Relaxed structures from a DFT study of Sn on Si's site next to interstitial H in Si (Fd-3m)

They can include metastable forms, forms that only their symmetry keeps from distorting, and reference structures, such as a clean host or a free molecule. Many lattices were held, and may come from another functional. Learned potentials proposed many of the starting structures, and made any amorphous part.

A supercell with the defect (1 H, 63 Si and 1 Sn atoms, charge -1), relaxed in r2SCAN:
65
Lattice="10.8884 0 0 0 0 10.8885 0 -10.8885 0" pbc="T T T"
Si 6.053 -10.157 0.63
Si 8.899 -2.113 0.63
Si 0.671 -10.212 0.686
Si 3.384 -7.47 0.679
Si 8.842 -7.495 0.687
Si 0.696 -4.782 0.678
Si 6.129 -4.771 0.657
Si 3.395 -2.037 0.658
Si 4.743 -8.819 2.026
Si 2.031 -6.135 2.044
Si 7.487 -6.121 2.041
Si 4.705 -3.461 1.975
Si 10.236 -3.424 2.025
Si 2.045 -0.68 2.04
Si 10.207 -8.847 2.053
Sn 7.335 -0.833 2.192
Si 3.393 -10.185 3.4
Si 0.676 -7.491 3.402
Si 6.125 -7.491 3.402
Si 3.383 -4.783 3.387
Si 8.87 -4.774 3.4
Si 0.675 -2.041 3.402
Si 8.896 -10.159 3.474
Si 5.794 -2.372 3.734
H 4.863 -3.303 4.664
Si 2.038 -8.837 4.763
Si 7.501 -8.82 4.784
Si 4.775 -6.114 4.753
Si 10.218 -6.129 4.763
Si 7.552 -3.464 4.824
Si 2.052 -3.391 4.753
Si 10.235 -0.665 4.784
Si 4.702 -0.615 4.824
Si 0.694 -10.206 6.144
Si 6.126 -10.186 6.133
Si 3.411 -7.478 6.114
Si 8.848 -7.473 6.144
Si 0.687 -4.755 6.114
Si 6.141 -4.785 6.147
Si 3.381 -2.025 6.147
Si 8.869 -2.04 6.134
Si 4.764 -8.835 7.488
Si 10.206 -8.849 7.49
Si 2.049 -6.117 7.477
Si 7.485 -6.136 7.499
Si 4.775 -3.392 7.475
Si 10.219 -3.402 7.488
Si 2.03 -0.681 7.499
Si 7.486 -0.68 7.482
Si 3.384 -10.202 8.833
Si 0.682 -7.484 8.845
Si 3.412 -4.754 8.84
Si 8.852 -4.782 8.833
Si 8.841 -10.214 8.857
Si 6.125 -7.491 8.852
Si 0.676 -2.041 8.852
Si 6.125 -2.041 8.852
Si 2.038 -8.846 10.21
Si 7.476 -8.846 10.209
Si 4.765 -6.127 10.198
Si 10.208 -6.129 10.21
Si 2.04 -3.401 10.198
Si 7.504 -3.423 10.179
Si 4.743 -0.662 10.179
Si 10.209 -0.69 10.208

A supercell with the defect (1 H, 63 Si and 1 Sn atoms, charge -1), relaxed in HSE06:
65
Lattice="10.8884 0 0 0 0 10.8885 0 -10.8885 0" pbc="T T T"
Si 6.057 -10.159 0.632
Si 8.897 -2.11 0.632
Si 0.672 -10.212 0.686
Si 3.384 -7.47 0.679
Si 8.843 -7.494 0.686
Si 0.697 -4.782 0.679
Si 6.13 -4.771 0.658
Si 3.395 -2.035 0.658
Si 4.744 -8.819 2.024
Si 2.033 -6.133 2.045
Si 7.487 -6.121 2.04
Si 4.706 -3.46 1.976
Si 10.236 -3.423 2.024
Si 2.045 -0.679 2.04
Si 10.208 -8.846 2.052
Sn 7.329 -0.838 2.197
Si 3.393 -10.186 3.399
Si 0.676 -7.49 3.402
Si 6.125 -7.492 3.402
Si 3.385 -4.781 3.389
Si 8.87 -4.774 3.399
Si 0.674 -2.041 3.402
Si 8.894 -10.161 3.47
Si 5.783 -2.384 3.745
H 4.842 -3.321 4.681
Si 2.039 -8.836 4.763
Si 7.503 -8.82 4.782
Si 4.776 -6.113 4.752
Si 10.218 -6.129 4.763
Si 7.551 -3.463 4.823
Si 2.052 -3.39 4.752
Si 10.235 -0.663 4.782
Si 4.704 -0.617 4.822
Si 0.694 -10.206 6.144
Si 6.128 -10.186 6.133
Si 3.412 -7.477 6.114
Si 8.848 -7.472 6.144
Si 0.688 -4.754 6.114
Si 6.14 -4.783 6.144
Si 3.383 -2.027 6.144
Si 8.87 -2.038 6.133
Si 4.765 -8.834 7.487
Si 10.207 -8.848 7.489
Si 2.05 -6.116 7.477
Si 7.485 -6.134 7.497
Si 4.776 -3.391 7.475
Si 10.22 -3.401 7.487
Si 2.032 -0.681 7.497
Si 7.487 -0.679 7.482
Si 3.385 -10.202 8.832
Si 0.682 -7.484 8.845
Si 3.413 -4.754 8.84
Si 8.853 -4.782 8.832
Si 8.842 -10.213 8.856
Si 6.126 -7.49 8.852
Si 0.677 -2.04 8.852
Si 6.125 -2.041 8.853
Si 2.039 -8.845 10.209
Si 7.477 -8.845 10.208
Si 4.766 -6.126 10.198
Si 10.209 -6.128 10.209
Si 2.041 -3.4 10.198
Si 7.506 -3.422 10.179
Si 4.745 -0.66 10.179
Si 10.21 -0.689 10.207

A supercell with the defect (1 H, 63 Si and 1 Sn atoms, charge -1), relaxed in PBEsol:
65
Lattice="10.8884 0 0 0 0 10.8885 0 -10.8885 0" pbc="T T T"
Si 6.058 -10.162 0.636
Si 8.893 -2.108 0.635
Si 0.671 -10.21 0.685
Si 3.383 -7.467 0.677
Si 8.844 -7.494 0.686
Si 0.699 -4.783 0.676
Si 6.133 -4.77 0.655
Si 3.395 -2.032 0.655
Si 4.744 -8.818 2.022
Si 2.033 -6.133 2.046
Si 7.487 -6.121 2.04
Si 4.704 -3.461 1.969
Si 10.238 -3.423 2.021
Si 2.044 -0.678 2.04
Si 10.206 -8.849 2.051
Sn 7.316 -0.851 2.209
Si 3.394 -10.183 3.397
Si 0.675 -7.492 3.402
Si 6.125 -7.493 3.401
Si 3.387 -4.779 3.389
Si 8.873 -4.773 3.396
Si 0.673 -2.041 3.401
Si 8.891 -10.164 3.468
Si 5.78 -2.387 3.747
Si 4.779 -6.11 4.749
Si 2.055 -3.388 4.749
H 4.826 -3.343 4.706
Si 2.04 -8.836 4.763
Si 7.504 -8.819 4.782
Si 10.219 -6.128 4.763
Si 7.556 -3.464 4.824
Si 10.236 -0.662 4.782
Si 4.702 -0.612 4.824
Si 0.695 -10.205 6.144
Si 6.13 -10.184 6.132
Si 3.414 -7.475 6.111
Si 8.849 -7.471 6.145
Si 0.69 -4.752 6.111
Si 6.14 -4.782 6.143
Si 3.384 -2.027 6.144
Si 8.871 -2.036 6.133
Si 4.765 -8.834 7.485
Si 10.207 -8.848 7.489
Si 2.051 -6.115 7.476
Si 7.484 -6.135 7.498
Si 4.778 -3.388 7.471
Si 10.221 -3.401 7.486
Si 2.031 -0.682 7.498
Si 7.487 -0.679 7.483
Si 3.383 -10.2 8.831
Si 0.683 -7.483 8.843
Si 3.415 -4.751 8.837
Si 8.855 -4.783 8.831
Si 8.842 -10.212 8.857
Si 6.126 -7.493 8.854
Si 0.673 -2.04 8.854
Si 6.126 -2.041 8.854
Si 2.039 -8.845 10.209
Si 7.479 -8.848 10.211
Si 4.767 -6.125 10.197
Si 10.21 -6.128 10.209
Si 2.042 -3.4 10.196
Si 7.508 -3.421 10.178
Si 4.745 -0.658 10.178
Si 10.206 -0.687 10.211

A supercell with the defect (1 H, 63 Si and 1 Sn atoms, charge -1), relaxed in RPBE:
65
Lattice="10.8884 0 0 0 0 10.8885 0 -10.8885 0" pbc="T T T"
Si 6.058 -10.156 0.631
Si 8.899 -2.109 0.63
Si 0.673 -10.21 0.685
Si 3.383 -7.467 0.678
Si 8.844 -7.493 0.685
Si 0.699 -4.783 0.677
Si 6.133 -4.769 0.655
Si 3.396 -2.033 0.655
Si 4.744 -8.817 2.022
Si 2.031 -6.135 2.047
Si 7.487 -6.121 2.04
Si 4.704 -3.462 1.971
Si 10.238 -3.423 2.022
Si 2.045 -0.679 2.04
Si 10.207 -8.848 2.05
Sn 7.315 -0.852 2.208
Si 3.394 -10.183 3.397
Si 0.675 -7.492 3.402
Si 6.125 -7.492 3.401
Si 3.385 -4.781 3.388
Si 8.872 -4.772 3.396
Si 0.674 -2.041 3.401
Si 8.894 -10.16 3.469
Si 5.776 -2.391 3.752
H 4.83 -3.335 4.695
Si 2.039 -8.837 4.763
Si 7.504 -8.818 4.781
Si 4.777 -6.113 4.751
Si 10.218 -6.128 4.763
Si 7.556 -3.465 4.825
Si 2.053 -3.389 4.751
Si 10.237 -0.662 4.782
Si 4.702 -0.612 4.824
Si 0.695 -10.205 6.144
Si 6.13 -10.184 6.132
Si 3.413 -7.476 6.112
Si 8.849 -7.471 6.144
Si 0.689 -4.753 6.112
Si 6.14 -4.784 6.145
Si 3.382 -2.026 6.146
Si 8.872 -2.036 6.133
Si 4.765 -8.835 7.486
Si 10.207 -8.847 7.489
Si 2.051 -6.115 7.477
Si 7.484 -6.136 7.498
Si 4.777 -3.39 7.475
Si 10.22 -3.402 7.487
Si 2.03 -0.682 7.498
Si 7.487 -0.679 7.482
Si 3.383 -10.201 8.83
Si 0.683 -7.483 8.843
Si 3.414 -4.752 8.839
Si 8.854 -4.783 8.831
Si 8.843 -10.212 8.855
Si 6.126 -7.492 8.853
Si 0.675 -2.041 8.853
Si 6.126 -2.04 8.854
Si 2.039 -8.845 10.209
Si 7.48 -8.846 10.209
Si 4.766 -6.125 10.198
Si 10.21 -6.128 10.209
Si 2.042 -3.4 10.198
Si 7.508 -3.421 10.178
Si 4.745 -0.658 10.178
Si 10.209 -0.687 10.209
